Relaxed point defects in SrRb2Ta2O7 (I4/mmm)

Each is one defect in a periodic cell, named by the atoms that it adds and removes. Nearby atoms may have rearranged, and its site needn't be the most stable one. Unless it was free, the lattice is the bulk crystal's, which may come from another functional.

Sr in place of one Rb atom (O126Rb35Sr19Ta36, charge +1), relaxed in r2SCAN:
216
Lattice="-9.9977 -1.9995 -11.2861 -1.9995 -9.9977 11.2861 -5.9986 9.9977 11.2861" pbc="T T T"
O -9.999 -2.001 -11.254
Ta -9.999 -1.997 -9.152
O -10.002 -1.995 -7.283
Rb -10.001 -6.001 -4.358
Rb -5.994 -1.998 -4.359
Rb -10.001 2.003 -4.358
O -11.83 -3.83 -3.916
O -8.168 -3.83 -3.916
Sr -9.999 -1.998 -3.855
O -11.829 -0.169 -3.916
O -8.167 -0.168 -3.917
Ta -11.999 -8.013 -2.078
Ta -3.984 0 -2.079
Ta -11.997 4.014 -2.078
Ta -12.008 -4.009 -2.036
Ta -7.989 -4.006 -2.036
Ta -12.008 0.011 -2.036
Ta -7.988 0.012 -2.036
O -10.001 -7.995 -1.887
O -11.992 -5.99 -1.925
O -8.009 -5.988 -1.927
O -6.008 -3.99 -1.928
O -4 -1.998 -1.887
O -6.007 -0.007 -1.927
O -11.988 1.991 -1.928
O -8.008 1.991 -1.93
O -13.993 3.993 -1.881
O -9.998 -3.957 -1.84
O -11.955 -2 -1.842
O -8.04 -1.999 -1.84
O -9.998 -0.045 -1.842
Sr -10.002 -10.001 0.025
O -11.998 -7.98 0.013
O -8.003 -7.975 0.01
Sr -9.999 -6.01 0.027
Sr -5.99 -6.006 0.024
O -12.01 -4.01 0.014
O -7.986 -4.01 0.016
O -4.019 -3.994 0.01
Sr -5.985 -1.998 0.027
Sr -1.995 -1.996 0.024
O -12.009 0.012 0.014
O -7.987 0.012 0.014
O -4.018 0 0.013
Sr -14.007 2.011 0.025
Sr -9.998 2.013 0.026
Sr -5.987 2.01 0.023
O -11.995 3.977 0.011
O -7.999 3.977 0.006
Sr -14.002 6.002 0.026
Sr -9.997 -1.998 0.059
O -11.998 -9.996 1.927
O -9.998 -7.997 1.916
O -11.995 -5.995 1.921
O -7.999 -5.996 1.922
O -13.994 -3.997 1.918
O -9.998 -3.998 1.913
O -6 -3.997 1.921
O -11.996 -1.998 1.912
O -7.999 -1.998 1.914
O -3.999 -1.998 1.915
O -13.995 0 1.917
O -9.998 -0.001 1.912
O -6.002 0 1.921
O -2.001 0.002 1.928
O -11.997 1.999 1.921
O -7.999 1.998 1.917
O -3.998 2 1.914
O -13.998 4 1.916
O -9.998 4 1.912
O -5.998 3.998 1.912
O -15.997 6.003 1.934
O -11.998 5.998 1.909
O -14.001 8 1.935
Ta -11.998 -7.996 2.114
Ta -7.997 -7.998 2.111
Ta -12 -4 2.12
Ta -7.996 -4 2.121
Ta -3.999 -3.998 2.111
Ta -12 0.003 2.119
Ta -7.997 0.003 2.12
Ta -4 0.002 2.114
Ta -11.999 4.001 2.111
Ta -7.998 4 2.107
O -11.998 -7.992 3.969
O -7.999 -8.002 3.968
O -11.997 -3.997 3.973
O -7.999 -3.998 3.974
O -3.995 -3.995 3.968
O -11.997 -0.001 3.973
O -8.002 0.002 3.973
O -4.004 0.002 3.97
O -16 3.995 3.968
O -12.001 4.004 3.968
O -7.997 4.001 3.962
O -3.996 3.998 3.968
O -11.991 7.999 3.966
Rb -10.006 -10.005 4.41
Rb -14 -5.995 4.393
Rb -9.997 -5.998 4.393
Rb -5.995 -6.001 4.395
Rb -14.001 -1.999 4.394
Rb -9.998 -1.999 4.395
Rb -5.999 -1.997 4.393
Rb -1.993 -1.989 4.411
Rb -14.001 2 4.392
Rb -10.002 2.008 4.394
Rb -6 2.003 4.391
Rb -1.992 1.994 4.409
Rb -14.008 6.011 4.409
Rb -9.994 6.002 4.388
Rb -8.026 -8.029 6.935
Rb -3.998 -8.001 6.924
Rb -15.998 -3.999 6.924
Rb -12.001 -3.996 6.924
Rb -7.998 -3.999 6.927
Rb -3.969 -3.97 6.935
Rb -16 -0.002 6.924
Rb -12.002 0.002 6.925
Rb -8.006 0.007 6.926
Rb -4.004 0.002 6.929
Rb -12.033 4.036 6.933
Rb -7.998 4.002 6.922
Rb -3.964 3.965 6.933
Rb -7.989 7.993 6.924
O -5.993 -9.997 7.349
O -14.002 -5.995 7.349
O -9.997 -5.997 7.346
O -5.997 -6 7.345
O -2.004 -6.002 7.35
O -6.002 -2 7.345
O -13.999 2 7.348
O -10.015 2.019 7.347
O -6.001 2.006 7.347
O -9.997 5.998 7.348
O -14.003 -1.998 7.355
O -10.002 -1.997 7.35
O -5.983 5.986 7.351
Ta -9.998 -5.983 9.204
Ta -5.999 -5.999 9.203
Ta -14 -1.998 9.212
Ta -10.004 -1.992 9.208
Ta -6.014 -1.999 9.203
Ta -14.001 1.989 9.207
Ta -10.007 2.006 9.205
Ta -6.014 2.001 9.205
Ta -9.984 6.001 9.206
Ta -5.992 5.997 9.209
O -3.999 -10 9.409
O -6.002 -7.999 9.4
O -2 -7.999 9.409
O -11.997 -5.999 9.396
O -8 -6.003 9.397
O -3.999 -5.995 9.4
O -13.998 -3.999 9.404
O -10.001 -3.997 9.399
O -5.997 -3.998 9.396
O -15.998 -2 9.409
O -12.001 -1.997 9.403
O -8 -1.995 9.399
O -3.991 -1.991 9.356
O -14.001 0.002 9.404
O -10.004 0.006 9.395
O -6 0.001 9.395
O -12.004 2.008 9.402
O -8.002 2.004 9.396
O -3.991 1.991 9.357
O -10.006 4.005 9.403
O -5.992 3.997 9.406
O -7.996 5.998 9.398
O -5.995 7.996 9.404
Sr -3.998 -8 11.309
O -5.999 -5.998 11.299
Sr -11.999 -3.996 11.303
Sr -7.997 -4 11.299
Sr -4.01 -4.01 11.308
O -14.003 -1.998 11.304
O -9.998 -1.996 11.296
O -5.975 -2 11.291
Sr -11.999 0.002 11.304
Sr -8.001 0.002 11.299
Sr -4.011 0 11.311
O -10.001 2.004 11.297
O -5.978 1.997 11.293
Sr -7.999 4.002 11.302
O -5.998 6.003 11.303
O -3.999 -5.998 13.202
O -9.996 -4.001 13.187
O -5.997 -3.999 13.198
O -11.996 -2 13.199
O -7.994 -2 13.187
O -13.997 0.003 13.195
O -9.995 0 13.195
O -5.997 0 13.193
O -11.997 2 13.199
O -7.995 2 13.189
O -9.997 4.001 13.199
O -5.998 3.999 13.199
O -8 6.001 13.195
Ta -5.998 -5.998 13.396
Ta -13.996 -1.998 13.396
Ta -9.995 -2 13.388
Ta -5.998 -1.999 13.392
Ta -9.996 2 13.392
Ta -5.999 2 13.393
Ta -6 6 13.397
O -9.99 -2.003 15.245
O -5.999 -1.997 15.248
O -9.992 1.998 15.248
O -6 1.997 15.249
Rb -7.994 -4.001 15.677
Rb -11.991 -0.001 15.674
Rb -7.998 0 15.676
Rb -7.998 3.997 15.675
O -7.999 0 18.648
Ta -7.995 -0.005 20.504

One O vacancy (O125Rb36Sr18Ta36, charge +2), relaxed in r2SCAN:
215
Lattice="-9.9977 -1.9995 -11.2861 -1.9995 -9.9977 11.2861 -5.9986 9.9977 11.2861" pbc="T T T"
Ta -9.998 -1.999 -9.043
O -9.999 -1.998 -7.242
Rb -10.01 -6.008 -4.367
Rb -5.989 -1.989 -4.367
Rb -9.994 1.993 -4.38
Rb -9.998 -2.001 -4.336
O -12.002 -4.004 -3.947
O -7.997 -4.002 -3.949
O -12.002 0.002 -3.944
O -7.992 0.001 -3.948
Ta -11.997 -7.999 -2.07
Ta -12.001 -3.999 -2.09
Ta -8.001 -3.997 -2.092
Ta -11.999 -0.003 -2.088
Ta -7.999 0.002 -2.091
Ta -3.999 0 -2.07
Ta -11.988 3.988 -2.099
O -9.999 -8.016 -1.899
O -11.998 -6.023 -1.929
O -8.003 -6.001 -1.898
O -10 -4.003 -1.9
O -5.998 -3.995 -1.898
O -11.999 -2.006 -1.895
O -7.995 -1.998 -1.899
O -3.982 -1.998 -1.899
O -9.992 0 -1.896
O -5.975 -0.001 -1.93
O -12.003 2 -1.896
O -7.994 1.999 -1.898
O -13.999 4.017 -1.901
Sr -9.904 -9.906 0
O -11.998 -7.979 0
O -8.002 -8.004 0
Sr -9.988 -5.985 0.001
Sr -5.998 -5.999 0
O -11.997 -4.037 0.001
O -7.996 -4.002 0
O -3.994 -3.994 0
Sr -2.092 -2.092 0
Sr -9.994 -2.002 0
Sr -6.012 -2.008 0.001
O -11.994 -0.002 0
O -7.96 0.001 0
O -4.018 0.001 0
Sr -13.987 1.986 0
Sr -9.991 1.998 0.001
Sr -6.013 2.008 0.001
O -12.002 4.004 -0.001
O -7.998 3.999 0
Sr -13.904 5.906 0.001
O -11.997 -10.076 1.752
O -1.92 0 1.752
O -15.996 6.078 1.754
O -14.076 7.998 1.755
O -9.998 -8.017 1.898
O -11.997 -6.022 1.931
O -8.001 -6 1.9
O -13.995 -4.004 1.896
O -10 -4.003 1.898
O -5.997 -3.995 1.9
O -11.997 -2.006 1.894
O -7.993 -1.998 1.897
O -3.98 -1.998 1.899
O -13.995 0.004 1.895
O -9.991 -0.001 1.895
O -5.975 0.001 1.931
O -12 1.999 1.896
O -7.992 1.998 1.9
O -3.98 1.999 1.901
O -13.998 4.016 1.9
O -9.998 4.003 1.899
O -5.997 3.995 1.899
O -12.014 6 1.899
Ta -11.996 -7.999 2.069
Ta -7.988 -7.988 2.098
Ta -11.998 -3.998 2.095
Ta -8.002 -3.995 2.094
Ta -4.009 -4.008 2.098
Ta -11.995 -0.004 2.091
Ta -7.999 0 2.097
Ta -3.999 0.001 2.07
Ta -11.987 3.988 2.096
Ta -7.997 3.998 2.095
O -11.996 -8.09 3.924
O -8 -3.996 3.949
O -11.998 -0.001 3.947
O -3.908 0.001 3.924
O -15.997 4.088 3.925
O -12.085 7.999 3.925
O -7.992 -7.995 3.955
O -11.998 -4.001 3.951
O -4.001 -4.005 3.955
O -7.992 -0.003 3.951
O -11.99 3.991 3.951
O -7.996 4 3.951
O -4.006 4.008 3.956
Rb -9.958 -9.958 4.417
Rb -13.978 -6.014 4.363
Rb -10.009 -6.007 4.375
Rb -6.005 -5.991 4.377
Rb -13.996 -1.999 4.377
Rb -9.997 -1.999 4.379
Rb -5.988 -1.988 4.374
Rb -2.04 -2.038 4.418
Rb -14.002 2.015 4.363
Rb -9.992 1.995 4.386
Rb -5.989 1.987 4.372
Rb -2.042 2.043 4.42
Rb -13.956 5.958 4.42
Rb -10.013 6.005 4.363
Rb -7.983 -8.004 6.924
Rb -4.04 -7.957 6.866
Rb -15.953 -4.042 6.867
Rb -12.007 -3.987 6.915
Rb -8.003 -3.994 6.9
Rb -3.994 -4.015 6.923
Rb -15.955 0.038 6.868
Rb -12.008 -0.012 6.912
Rb -7.999 -0.001 6.907
Rb -4 -0.001 6.909
Rb -11.99 3.991 6.909
Rb -7.986 4.007 6.911
Rb -4.018 4.014 6.924
Rb -8.037 7.958 6.869
O -13.99 -6.008 7.331
O -10 -6 7.335
O -6.005 -5.99 7.335
O -10.003 -1.997 7.335
O -5.997 -1.999 7.34
O -13.995 2.005 7.332
O -9.996 1.997 7.337
O -5.997 2.001 7.335
O -10.003 5.995 7.332
O -5.91 -9.999 7.361
O -1.998 -6.088 7.361
O -14.088 -2 7.362
O -6 6.09 7.363
Ta -9.998 -5.998 9.191
Ta -6.008 -5.988 9.19
Ta -13.996 -2 9.217
Ta -9.997 -2 9.19
Ta -6.001 -1.995 9.195
Ta -13.987 2.008 9.188
Ta -9.994 1.995 9.192
Ta -5.998 1.998 9.191
Ta -10.007 5.989 9.188
Ta -6 5.999 9.217
O -5.982 -7.999 9.386
O -11.999 -5.995 9.387
O -7.998 -6.002 9.388
O -3.997 -6.016 9.386
O -14.015 -3.999 9.386
O -10.004 -3.998 9.386
O -5.995 -3.999 9.391
O -12.021 -2 9.356
O -8.005 -1.999 9.39
O -4 -2.004 9.391
O -14.016 -0.002 9.387
O -10.003 -0.002 9.389
O -5.999 0.006 9.392
O -11.998 1.995 9.386
O -7.996 2.004 9.388
O -4 2.004 9.39
O -9.995 4 9.386
O -5.998 4.022 9.356
O -7.997 6.016 9.388
O -3.92 -9.997 9.532
O -2 -8.077 9.533
O -16.076 -2 9.534
O -6 8.077 9.534
Sr -4.092 -7.905 11.285
O -5.993 -6.004 11.287
Sr -11.982 -4.009 11.285
Sr -8.004 -3.998 11.285
Sr -4.008 -3.986 11.286
O -13.979 -2 11.286
O -10.035 -2 11.286
O -6.002 -1.997 11.286
Sr -11.983 0.008 11.285
Sr -8.001 0.003 11.286
Sr -3.999 0 11.286
O -10 2.002 11.286
O -5.998 2.037 11.285
Sr -8.007 3.985 11.285
O -5.998 5.982 11.286
O -3.997 -6.016 13.187
O -10.001 -3.998 13.184
O -5.993 -3.999 13.182
O -12.02 -2 13.215
O -8.003 -2 13.182
O -14.013 -0.002 13.185
O -10.001 -0.001 13.185
O -5.996 0.006 13.181
O -11.998 1.996 13.185
O -7.995 2.004 13.186
O -9.992 4.001 13.184
O -5.998 4.023 13.215
O -7.996 6.017 13.185
Ta -6.007 -5.988 13.385
Ta -13.996 -2 13.356
Ta -9.996 -2.002 13.377
Ta -5.997 -1.997 13.374
Ta -9.995 1.998 13.378
Ta -5.994 1.999 13.376
Ta -5.999 5.999 13.356
O -10.004 -2.001 15.234
O -5.994 -2.002 15.23
O -9.999 2.002 15.235
O -5.993 2.005 15.233
Rb -7.997 0.001 15.622
Rb -8.002 -3.993 15.667
Rb -12.006 -0.011 15.653
Rb -7.985 4.008 15.653
O -7.997 -0.001 18.528
Ta -7.998 0 20.329
